Relaxed surfaces of La3Pt2 (R-3)

Miller indices refer to the conventional cell with roughly a = 9.1 Å, c = 17.4 Å. A slab's termination, or an adsorbate's site, needn't be the most stable one. Unless it was free, the lattice is the bulk crystal's, which may come from another functional.

A (10-11) slab with N added as an adsorbate (9 La, 1 N and 6 Pt atoms), relaxed in RPBE with the first 8 atoms held:
16
Lattice="7.9358 0 0 -2.5273 7.5227 0 0 0 21.6275" pbc="T T F"
La 4.076 0.069 6.792
Pt 6.181 2.13 6.761
La 3.946 4.134 7.329
La 0.105 0.03 8.005
La 0.121 4.023 8.402
Pt 2.503 1.843 8.522
Pt 2.628 6.127 9.139
La 5.409 1.817 9.564
Pt 5.616 4.946 9.856
Pt 0.437 1.553 10.48
La 0.397 6.807 11.05
La 2.642 3.594 11.307
La 4.329 6.92 11.708
N 0.868 4.778 12.093
Pt 4.722 1.372 12.372
La -0.93 3.543 12.382

A (10-11) slab (9 La and 6 Pt atoms), relaxed in RPBE with the first 8 atoms held:
15
Lattice="7.9358 0 0 -2.5273 7.5227 0 0 0 21.6275" pbc="T T F"
La 4.076 0.069 6.792
Pt 6.181 2.13 6.761
La 3.946 4.134 7.329
La 0.105 0.03 8.005
La 0.121 4.023 8.402
Pt 2.503 1.843 8.522
Pt 2.628 6.127 9.139
La 5.409 1.817 9.564
Pt 5.686 5.025 9.997
Pt 0.381 1.779 10.604
La 0.237 7.117 10.727
La 2.772 3.586 11.129
La 4.341 6.998 11.786
La 6.743 3.536 12.345
Pt 4.633 1.491 12.368
